Relaxed structures: P4/mbm V3B2(110) on Pm-3n Nb3Pt(110)

3 cells of V3B2(110) on 2 of Nb3Pt(110), with [001] along [1-11]; the film is strained by +4.5% and −0.8% in the plane and −0.9% along its normal. The learned potential PET-MAD placed the film on the substrate, for up to three pairs of terminations. DFT then relaxed up to 6 Å on each side of the interface, with the rest of the substrate held and the rest of the film rigid, and the same atoms of each slab alone.

The interface (36 B, 48 Nb, 16 Pt and 54 V atoms), relaxed in r2SCAN+rVV10:
154
Lattice="5.1591 7.2961 0 -5.1591 7.2961 0 0 0 40.32" pbc="T T F"
Nb 0.029 2.618 7.414
Nb -2.552 8.31 7.407
Nb 2.607 8.31 7.407
Nb 0.029 9.914 7.414
Pt 0.007 0.015 8.267
Pt 0.007 7.311 8.267
Pt -2.571 10.919 8.26
Pt 2.588 10.919 8.26
Nb -0.001 4.519 9.01
Nb -2.584 6.427 9.008
Nb 2.575 6.427 9.008
Nb -0.002 11.815 9.01
Nb -1.284 1.83 10.034
Nb -3.864 9.117 10.034
Nb -1.284 9.126 10.034
Nb 1.295 9.117 10.034
Nb -2.584 4.619 10.843
Nb 2.575 4.619 10.843
Nb -0.004 6.319 10.855
Nb -0.004 13.615 10.855
Pt 0.002 3.664 11.799
Pt -2.579 7.28 11.796
Pt 2.58 7.28 11.796
Pt 0.003 10.96 11.799
Nb 0 0.912 12.692
Nb 0 8.208 12.692
Nb -2.579 10.032 12.692
Nb 2.579 10.032 12.692
Nb -3.869 5.472 13.604
Nb -1.29 5.472 13.604
Nb 1.29 5.472 13.604
Nb 3.869 5.472 13.604
Nb 0 2.736 14.516
Nb -2.579 8.208 14.516
Nb 2.579 8.208 14.516
Nb 0 10.032 14.516
Pt 0 0 15.428
Pt -2.579 3.648 15.428
Pt 2.58 3.648 15.428
Pt 0 7.296 15.428
Nb -0.007 4.591 16.345
Nb 2.551 6.349 16.312
Nb -2.572 6.352 16.344
Nb 0.028 11.89 16.312
Nb 1.289 9.118 17.249
Nb 1.289 1.824 17.324
Nb -1.265 9.113 17.262
Nb 3.843 9.129 17.262
Nb 2.559 4.402 18.03
Nb 0.015 13.839 18.03
Nb -2.492 4.419 18.228
Nb -0.093 6.524 18.227
Pt 2.478 7.355 18.929
Pt 0.099 10.883 18.928
Pt -0.055 3.651 19.023
Pt -2.531 7.291 19.021
Nb -0.082 1.065 20.179
Nb -2.508 9.877 20.179
Nb -1.29 12.764 20.243
Nb 1.308 5.392 20.532
Nb -3.89 5.553 20.533
Nb 0.153 8.126 20.909
Nb 2.421 10.113 20.909
Nb -1.292 5.471 21.043
B 1.286 1.823 21.875
B 2.945 4.225 21.866
B -0.372 14.013 21.866
B -2.927 4.709 22.578
B 0.342 6.233 22.578
B 2.005 8.592 22.643
B 0.569 9.647 22.642
V -0.797 1.461 22.703
B -1.423 3.709 22.661
V 0.864 3.874 22.651
V 2.666 6.385 22.671
V -3.449 7.068 22.651
B -1.162 7.234 22.661
V -1.788 9.481 22.702
V -0.091 11.855 22.672
B 1.287 1.823 23.58
B 2.962 4.271 23.574
B -0.388 13.968 23.574
V -1.292 5.471 24.027
V 0.427 7.916 24.042
V 2.147 10.322 24.042
V -0.436 3.045 24.635
V -3.859 5.462 24.619
V 1.274 5.48 24.619
V -2.149 7.898 24.635
V 3.012 7.899 24.633
V -0.437 10.34 24.633
V 2.14 3.043 25.218
V 3.867 5.471 25.216
V -4.725 7.9 25.219
B -2.153 4.254 25.735
B -0.432 6.689 25.735
B 1.287 9.119 25.74
B 0.525 2.362 26.63
V -0.07 4.606 26.625
B 2.242 4.8 26.624
V -2.515 6.337 26.625
V 1.653 7.035 26.63
B 3.97 7.224 26.626
B -3.11 8.581 26.63
V -0.797 8.774 26.627
V 3.371 9.465 26.627
B -1.396 11.014 26.626
V 0.921 11.203 26.63
B 0.332 13.438 26.624
B -2.152 4.256 27.521
B -0.432 6.688 27.521
B 1.288 9.12 27.521
V 0.426 0.607 28.033
V 2.146 3.039 28.033
V 3.866 5.471 28.033
V -0.437 3.042 28.616
V 1.283 5.474 28.616
V -2.148 7.9 28.615
V 3.003 7.906 28.616
V -0.428 10.332 28.615
V 1.291 12.764 28.615
V -1.292 5.471 29.201
V 0.428 7.903 29.201
V 2.148 10.335 29.201
B 1.287 1.823 29.7
B 3.007 4.255 29.7
B 4.726 6.687 29.7
V -0.815 1.485 30.602
B -1.39 3.716 30.64
V 0.905 3.917 30.602
B -2.915 4.793 30.64
B 0.329 6.148 30.64
V 2.625 6.349 30.602
V -3.49 7.025 30.603
B -1.195 7.225 30.64
B 2.049 8.581 30.64
V -1.77 9.457 30.603
B 0.524 9.658 30.64
V -0.05 11.889 30.603
B 1.288 1.823 31.462
B 3.007 4.255 31.462
B 4.727 6.687 31.462
V -1.293 5.471 31.98
V 0.426 7.903 31.98
V 2.146 10.335 31.98
V -0.398 3.01 32.644
V 1.321 5.442 32.644
V -2.191 7.928 32.642
V 3.041 7.874 32.644
V -0.471 10.36 32.642
V 1.248 12.792 32.642
V 0.42 0.61 33.021
V 2.14 3.042 33.021
V 3.86 5.474 33.021

The strained slab of P4/mbm V3B2(110) alone (36 B and 54 V atoms), relaxed in r2SCAN+rVV10:
90
Lattice="5.1591 7.2961 0 -5.1591 7.2961 0 0 0 25.6" pbc="T T F"
B 1.287 1.821 7.244
B 3.006 4.253 7.244
B 4.726 6.685 7.244
V -0.764 1.448 7.947
V 0.956 3.881 7.947
V 2.676 6.312 7.947
V -3.542 7.058 7.947
V -1.822 9.49 7.947
V -0.102 11.922 7.947
B -1.393 3.716 8.054
B -2.912 4.792 8.055
B 0.327 6.148 8.054
B -1.192 7.224 8.054
B 2.046 8.58 8.054
B 0.527 9.656 8.055
B 1.286 1.821 8.934
B 3.006 4.253 8.934
B 4.726 6.685 8.934
V -1.293 5.47 9.308
V 0.427 7.902 9.308
V 2.147 10.334 9.308
V -0.418 3.029 9.949
V 1.301 5.461 9.949
V -2.167 7.91 9.949
V 3.021 7.893 9.949
V -0.448 10.342 9.949
V 1.272 12.774 9.949
V 0.427 0.606 10.54
V 2.146 3.038 10.54
V 3.866 5.47 10.54
B -2.152 4.253 11.049
B -0.433 6.685 11.049
B 1.287 9.117 11.049
B 0.521 2.364 11.95
V -0.071 4.605 11.935
B 2.241 4.796 11.95
V -2.514 6.334 11.935
V 1.648 7.037 11.935
B 3.96 7.228 11.95
B -3.107 8.575 11.95
V -0.794 8.766 11.935
V 3.368 9.469 11.935
B -1.387 11.007 11.95
V 0.926 11.198 11.935
B 0.332 13.439 11.95
B -2.152 4.254 12.84
B -0.432 6.686 12.84
B 1.287 9.118 12.84
V 0.426 0.606 13.351
V 2.146 3.037 13.351
V 3.865 5.47 13.351
V -0.437 3.04 13.934
V 1.283 5.472 13.934
V -2.148 7.898 13.934
V 3.002 7.904 13.934
V -0.429 10.33 13.934
V 1.291 12.762 13.934
V -1.292 5.469 14.52
V 0.428 7.901 14.52
V 2.147 10.334 14.52
B 1.287 1.821 15.018
B 3.006 4.253 15.018
B 4.726 6.685 15.018
V -0.815 1.483 15.921
V 0.905 3.915 15.921
V 2.624 6.347 15.921
V -3.49 7.023 15.921
V -1.77 9.455 15.921
V -0.051 11.887 15.921
B -1.391 3.715 15.959
B -2.915 4.792 15.959
B 0.329 6.147 15.959
B -1.196 7.224 15.959
B 2.049 8.579 15.959
B 0.524 9.656 15.959
B 1.287 1.821 16.78
B 3.007 4.253 16.78
B 4.727 6.685 16.78
V -1.294 5.469 17.298
V 0.426 7.901 17.298
V 2.146 10.333 17.298
V -0.399 3.008 17.962
V 1.321 5.44 17.962
V -2.191 7.926 17.96
V 3.041 7.872 17.962
V -0.472 10.358 17.96
V 1.248 12.79 17.96
V 0.42 0.608 18.34
V 2.14 3.041 18.34
V 3.859 5.473 18.34

The interface (36 B, 48 Nb, 16 Pt and 54 V atoms), relaxed in r2SCAN+rVV10:
154
Lattice="5.1591 7.2961 0 -5.1591 7.2961 0 0 0 40.32" pbc="T T F"
Nb 0.029 2.618 7.193
Nb -2.552 8.31 7.186
Nb 2.607 8.31 7.186
Nb 0.029 9.914 7.193
Pt 0.007 0.015 8.046
Pt 0.007 7.311 8.046
Pt -2.571 10.919 8.039
Pt 2.588 10.919 8.039
Nb -0.001 4.519 8.789
Nb -2.584 6.427 8.787
Nb 2.575 6.427 8.787
Nb -0.002 11.815 8.789
Nb -1.284 1.83 9.812
Nb -3.864 9.117 9.812
Nb -1.284 9.126 9.812
Nb 1.295 9.117 9.812
Nb -2.584 4.619 10.621
Nb 2.575 4.619 10.621
Nb -0.004 6.319 10.633
Nb -0.004 13.615 10.633
Pt 0.002 3.664 11.578
Pt -2.579 7.28 11.575
Pt 2.58 7.28 11.575
Pt 0.003 10.96 11.578
Nb 0 0.912 12.471
Nb 0 8.208 12.471
Nb -2.579 10.032 12.471
Nb 2.579 10.032 12.471
Nb -3.869 5.472 13.383
Nb -1.29 5.472 13.383
Nb 1.29 5.472 13.383
Nb 3.869 5.472 13.383
Nb 0 2.736 14.295
Nb -2.579 8.208 14.295
Nb 2.579 8.208 14.295
Nb 0 10.032 14.295
Pt 0 0 15.207
Pt -2.579 3.648 15.207
Pt 2.58 3.648 15.207
Pt 0 7.296 15.207
Nb -0.016 4.57 16.059
Nb -2.584 6.382 16.094
Nb 2.589 6.37 16.143
Nb -0.02 11.903 16.094
Nb -3.869 9.103 17.028
Nb 1.29 9.125 17.028
Nb -1.298 9.131 17.053
Nb 3.88 9.079 17.055
Nb -2.698 4.537 17.865
Nb 0.089 6.358 17.878
Nb 2.594 4.48 17.99
Nb 0.018 13.74 18.014
Pt 0.12 3.566 18.673
Pt -2.682 7.421 18.804
Pt -0.048 11.056 18.83
Pt 2.596 7.169 18.888
Nb -0.086 8.349 19.567
Nb 2.531 9.756 19.644
Nb -1.452 5.399 19.925
Nb 0.318 0.684 20.524
Nb -2.696 10.163 20.457
Nb -1.198 12.849 20.668
Nb 1.321 5.576 20.969
V -3.792 5.416 21.102
Nb -0.366 3.111 21.253
V -0.176 10.31 21.314
V -2.001 7.83 21.361
V 0.597 7.958 22.027
V 2.229 10.389 22.084
V -1.187 5.518 22.167
B -3.742 9.111 22.383
B -2.041 11.522 22.378
B -0.217 13.97 22.439
V -0.7 1.471 23.321
V 1.061 3.918 23.315
B 0.524 6.172 23.324
V 2.799 6.352 23.274
V -3.375 7.059 23.323
V -1.658 9.474 23.326
V 0.059 11.906 23.315
B -1.276 3.719 23.399
B -2.837 4.83 23.365
B -1.045 7.29 23.373
B 2.157 8.616 23.405
B 0.63 9.678 23.39
B -3.759 9.132 24.191
B -2.031 11.576 24.18
B -0.298 13.991 24.197
V -1.155 5.497 24.786
V 0.557 7.923 24.784
V 2.26 10.361 24.797
V -0.301 3.052 25.326
V -3.753 5.494 25.333
V 1.425 5.491 25.315
V -2.034 7.927 25.331
V 3.14 7.917 25.32
V -0.324 10.361 25.334
V -4.609 7.925 25.896
V -2.89 10.356 25.897
V -1.171 12.789 25.888
B -0.297 6.703 26.45
B -2.022 4.274 26.451
B 1.415 9.134 26.454
B 0.652 2.383 27.326
V 0.062 4.62 27.326
B 2.372 4.815 27.326
V -2.409 6.368 27.327
V 1.782 7.053 27.326
B 4.092 7.247 27.326
B -2.997 8.609 27.326
V -0.69 8.8 27.327
V 3.502 9.485 27.326
B -1.277 11.041 27.326
V 1.03 11.232 27.327
B 0.442 13.473 27.326
B -2.019 4.269 28.213
B -0.299 6.701 28.213
B 1.421 9.133 28.213
V -4.617 7.93 28.722
V -2.898 10.362 28.722
V -1.178 12.794 28.722
V -3.741 5.486 29.273
V -2.021 7.918 29.273
V -0.301 10.35 29.273
V -0.302 3.055 29.372
V 1.418 5.487 29.372
V 3.137 7.919 29.372
V -1.161 5.487 29.893
V 0.558 7.919 29.893
V 2.278 10.351 29.893
B -3.757 9.147 30.374
B -2.037 11.579 30.374
B -0.318 14.011 30.374
B -2.801 4.822 31.275
V -3.363 7.043 31.26
B -1.082 7.254 31.275
V -1.643 9.475 31.26
B 0.638 9.686 31.275
V 0.077 11.907 31.26
V -0.595 1.439 31.367
B -1.284 3.749 31.366
V 1.125 3.871 31.367
B 0.435 6.181 31.366
V 2.844 6.303 31.367
B 2.155 8.613 31.366
B -3.683 9.095 32.083
B -1.963 11.527 32.083
B -0.243 13.96 32.083
V -1.321 5.596 32.611
V 0.399 8.028 32.611
V 2.119 10.46 32.611
V -3.809 5.529 33.171
V -2.089 7.961 33.171
V -0.369 10.393 33.171

The strained slab of P4/mbm V3B2(110) alone (36 B and 54 V atoms), relaxed in r2SCAN+rVV10:
90
Lattice="5.1591 7.2961 0 -5.1591 7.2961 0 0 0 25.6" pbc="T T F"
V -3.639 5.421 6.89
V -1.918 7.853 6.89
V -0.199 10.286 6.89
V -1.305 5.595 7.452
V 0.414 8.027 7.452
V 2.134 10.459 7.452
B -3.663 9.088 8.064
B -1.944 11.52 8.064
B -0.224 13.951 8.064
V -0.585 1.438 8.776
B -1.266 3.741 8.758
V 1.135 3.87 8.776
B -2.779 4.814 8.837
B 0.454 6.173 8.758
V 2.855 6.302 8.776
V -3.361 7.05 8.841
B -1.059 7.245 8.837
B 2.173 8.605 8.758
V -1.642 9.482 8.841
B 0.661 9.678 8.837
V 0.078 11.913 8.841
B -3.73 9.133 9.768
B -2.01 11.565 9.767
B -0.29 13.997 9.767
V -1.156 5.489 10.225
V 0.564 7.921 10.225
V 2.284 10.353 10.225
V -0.291 3.055 10.76
V -3.733 5.486 10.828
V 1.428 5.487 10.76
V -2.013 7.918 10.828
V 3.148 7.919 10.76
V -0.294 10.35 10.828
V -4.604 7.929 11.397
V -2.885 10.361 11.397
V -1.165 12.793 11.397
B -2.005 4.265 11.915
B -0.285 6.697 11.915
B 1.435 9.129 11.915
B 0.66 2.384 12.802
V 0.07 4.621 12.802
B 2.379 4.816 12.802
V -2.402 6.369 12.803
V 1.79 7.053 12.802
B 4.099 7.248 12.802
B -2.99 8.61 12.802
V -0.682 8.801 12.803
V 3.509 9.486 12.802
B -1.27 11.042 12.802
V 1.037 11.233 12.803
B 0.45 13.474 12.802
B -2.011 4.27 13.689
B -0.291 6.702 13.689
B 1.428 9.134 13.689
V -4.61 7.931 14.198
V -2.89 10.363 14.198
V -1.17 12.795 14.198
V -3.733 5.487 14.75
V -2.013 7.919 14.75
V -0.294 10.351 14.75
V -0.295 3.056 14.848
V 1.425 5.488 14.848
V 3.145 7.92 14.848
V -1.154 5.488 15.37
V 0.566 7.92 15.37
V 2.285 10.352 15.37
B -3.75 9.148 15.851
B -2.03 11.58 15.851
B -0.31 14.012 15.851
V -3.355 7.044 16.736
V -1.636 9.476 16.736
V 0.084 11.908 16.736
V -0.588 1.44 16.843
B -1.277 3.75 16.842
V 1.132 3.872 16.843
B -2.794 4.823 16.751
B 0.443 6.182 16.842
V 2.852 6.304 16.843
B -1.074 7.255 16.751
B 2.163 8.614 16.842
B 0.645 9.687 16.751
B -3.675 9.096 17.559
B -1.955 11.528 17.559
B -0.236 13.96 17.559
V -1.313 5.597 18.087
V 0.407 8.029 18.087
V 2.126 10.461 18.087
V -3.801 5.53 18.647
V -2.082 7.962 18.647
V -0.362 10.394 18.647

The interface (36 B, 48 Nb, 16 Pt and 54 V atoms), relaxed in r2SCAN+rVV10:
154
Lattice="5.1591 7.2961 0 -5.1591 7.2961 0 0 0 40.32" pbc="T T F"
Nb -0.002 4.402 7.258
Nb -2.581 6.551 7.253
Nb 2.578 6.551 7.253
Nb -0.002 11.698 7.258
Nb -1.29 1.823 8.117
Nb -3.868 9.116 8.121
Nb -1.29 9.119 8.117
Nb 1.291 9.116 8.121
Nb -2.579 4.573 8.766
Nb 2.58 4.573 8.766
Nb 0 6.372 8.766
Nb 0 13.668 8.766
Pt 0 3.697 9.921
Pt -2.579 7.244 9.927
Pt 2.581 7.244 9.927
Pt 0 10.993 9.921
Nb -0.002 0.901 10.689
Nb -0.002 8.197 10.689
Nb -2.584 10.043 10.689
Nb 2.575 10.043 10.689
Nb -3.866 5.467 11.642
Nb -1.286 5.47 11.643
Nb 1.293 5.467 11.642
Nb -1.286 12.766 11.643
Nb 0 2.736 12.549
Nb -2.579 8.208 12.549
Nb 2.579 8.208 12.549
Nb 0 10.032 12.549
Pt 0 0 13.461
Pt -2.579 3.648 13.461
Pt 2.58 3.648 13.461
Pt 0 7.296 13.461
Nb 0 4.56 14.374
Nb -2.579 6.384 14.374
Nb 2.579 6.384 14.374
Nb 0 11.856 14.374
Nb -1.29 1.824 15.286
Nb 1.29 1.824 15.286
Nb -1.29 9.12 15.286
Nb 1.29 9.12 15.286
Nb -2.564 4.543 16.22
Nb 2.59 4.619 16.248
Nb -0.018 6.401 16.221
Nb -0.012 13.622 16.248
Pt -0.006 3.754 17.074
Pt -2.576 7.19 17.074
Pt 2.564 7.272 17.154
Pt 0.014 10.97 17.154
Nb -0.067 1.02 17.802
Nb -2.514 9.925 17.802
Nb 0.048 8.239 18.042
Nb 2.529 10.003 18.042
Nb 1.289 5.53 19.069
Nb 3.868 5.473 19.126
Nb 1.287 12.712 19.068
Nb -1.292 5.473 19.163
Nb -0.196 2.914 19.719
Nb -2.388 8.032 19.719
Nb 2.583 8.146 20.034
Nb -0.008 10.097 20.033
Pt 2.34 3.322 20.213
Pt -4.924 7.624 20.214
Pt 0.052 7.354 20.791
Pt 2.522 10.889 20.791
V 1.286 1.827 22.063
V 4.637 6.611 22.126
V -2.067 11.636 22.125
V 0.396 4.303 22.253
V -2.984 6.648 22.254
V -1.214 1.781 22.374
V 2.165 6.65 22.366
V -1.374 9.169 22.375
V 0.405 11.598 22.365
V 1.285 9.124 22.934
V -2.141 4.253 23.104
V -0.449 6.699 23.105
B 2.135 3.072 23.604
B -4.724 7.88 23.605
B 3.864 5.476 23.69
V 0.044 2.701 24.435
B -0.509 4.923 24.398
B -2.081 6.029 24.398
B 1.197 7.393 24.394
V -2.634 8.251 24.436
B -0.323 8.465 24.389
B 2.893 9.783 24.389
B 1.372 10.855 24.393
V 1.755 5.148 24.455
V 3.498 7.574 24.48
V -0.929 10.674 24.48
V 0.814 13.1 24.455
B 0.432 0.61 25.352
B 2.138 3.046 25.352
B 3.864 5.476 25.395
V -2.155 4.255 25.846
V -0.435 6.697 25.846
V 1.285 9.124 25.847
V 0.42 4.265 26.427
V -3.01 6.687 26.427
V 2.136 6.699 26.432
V -1.292 9.119 26.426
V 3.861 9.129 26.426
V 0.433 11.549 26.433
V 1.284 1.828 27.014
V 2.999 4.258 27.022
V 4.729 6.694 27.022
B -1.295 5.476 27.552
B 0.425 7.908 27.552
B 2.145 10.34 27.552
B -0.338 1.151 28.42
V -0.923 3.388 28.429
B 1.382 3.583 28.42
V -3.388 5.132 28.429
V 0.797 5.82 28.429
B 3.102 6.015 28.42
B -3.972 7.37 28.419
V -1.669 7.564 28.429
V 2.516 8.252 28.429
B -2.252 9.802 28.419
V 0.051 9.996 28.429
B -0.533 12.234 28.419
B -1.294 5.476 29.328
B 0.426 7.908 29.328
B 2.146 10.341 29.328
V 1.284 1.827 29.822
V 3.004 4.26 29.822
V 4.724 6.691 29.822
V -1.281 1.818 30.423
V 0.438 4.25 30.423
V -3.027 6.7 30.423
V 2.158 6.682 30.423
V -1.307 9.132 30.423
V 0.412 11.564 30.423
V -2.155 4.261 31.069
V -0.435 6.693 31.069
V 1.284 9.125 31.069
B 0.425 0.612 31.439
B 2.144 3.044 31.439
B 3.864 5.476 31.439
B -0.534 4.94 32.309
B -2.054 6.013 32.307
B 1.186 7.372 32.309
B -0.334 8.445 32.307
B 2.906 9.804 32.309
B 1.385 10.877 32.307
V 0.1 2.666 32.435
V 1.82 5.098 32.435
V 3.539 7.53 32.435
V -2.692 8.287 32.431
V -0.973 10.719 32.431
V 0.747 13.151 32.431
B 0.427 0.613 33.116
B 2.147 3.045 33.116
B 3.866 5.476 33.116

The strained slab of P4/mbm V3B2(110) alone (36 B and 54 V atoms), relaxed in r2SCAN+rVV10:
90
Lattice="5.1591 7.2961 0 -5.1591 7.2961 0 0 0 25.6" pbc="T T F"
V 1.279 1.833 7.244
V 2.999 4.265 7.244
V 4.718 6.697 7.244
V -1.221 1.777 7.631
V 0.499 4.209 7.631
V 2.218 6.641 7.631
V -3.096 6.75 7.632
V -1.377 9.182 7.632
V 0.343 11.614 7.632
V -2.159 4.264 8.289
V -0.44 6.696 8.289
V 1.28 9.128 8.289
B 0.42 0.616 8.814
B 2.14 3.048 8.814
B 3.86 5.48 8.814
B -0.534 4.938 9.621
B -2.065 6.022 9.621
B 1.186 7.37 9.621
B -0.345 8.454 9.621
B 2.905 9.802 9.621
B 1.375 10.886 9.621
V 0.048 2.706 9.674
V 1.768 5.138 9.674
V 3.487 7.57 9.674
V -2.646 8.254 9.674
V -0.927 10.686 9.674
V 0.793 13.118 9.674
B 0.42 0.616 10.579
B 2.14 3.048 10.579
B 3.86 5.48 10.579
V -2.159 4.264 11.071
V -0.44 6.696 11.071
V 1.28 9.128 11.071
V 0.415 4.268 11.652
V -3.013 6.692 11.652
V 2.134 6.7 11.652
V -1.294 9.124 11.652
V 3.854 9.132 11.652
V 0.426 11.556 11.652
V 1.28 1.832 12.24
V 3 4.264 12.24
V 4.72 6.696 12.24
B -1.299 5.48 12.775
B 0.421 7.912 12.775
B 2.141 10.344 12.775
B -0.342 1.155 13.643
B 1.378 3.587 13.643
B 3.098 6.019 13.643
B -3.976 7.374 13.643
B -2.257 9.806 13.643
B -0.537 12.238 13.643
V -0.927 3.392 13.652
V -3.393 5.136 13.652
V 0.793 5.824 13.652
V -1.673 7.568 13.652
V 2.512 8.256 13.652
V 0.047 10 13.652
B -1.298 5.48 14.551
B 0.422 7.912 14.551
B 2.141 10.345 14.551
V 1.28 1.832 15.045
V 3 4.263 15.045
V 4.72 6.696 15.045
V -1.286 1.822 15.647
V 0.434 4.254 15.647
V -3.031 6.704 15.647
V 2.154 6.686 15.647
V -1.312 9.136 15.647
V 0.408 11.569 15.647
V -2.159 4.265 16.292
V -0.439 6.697 16.292
V 1.28 9.129 16.292
B 0.421 0.616 16.662
B 2.14 3.048 16.662
B 3.86 5.48 16.662
B -0.538 4.944 17.532
B -2.058 6.017 17.53
B 1.182 7.376 17.532
B -0.339 8.449 17.53
B 2.901 9.808 17.532
B 1.381 10.881 17.53
V 0.096 2.67 17.658
V 1.815 5.102 17.658
V 3.535 7.534 17.658
V -2.697 8.291 17.654
V -0.977 10.723 17.654
V 0.743 13.155 17.654
B 0.423 0.617 18.339
B 2.142 3.049 18.339
B 3.862 5.481 18.339
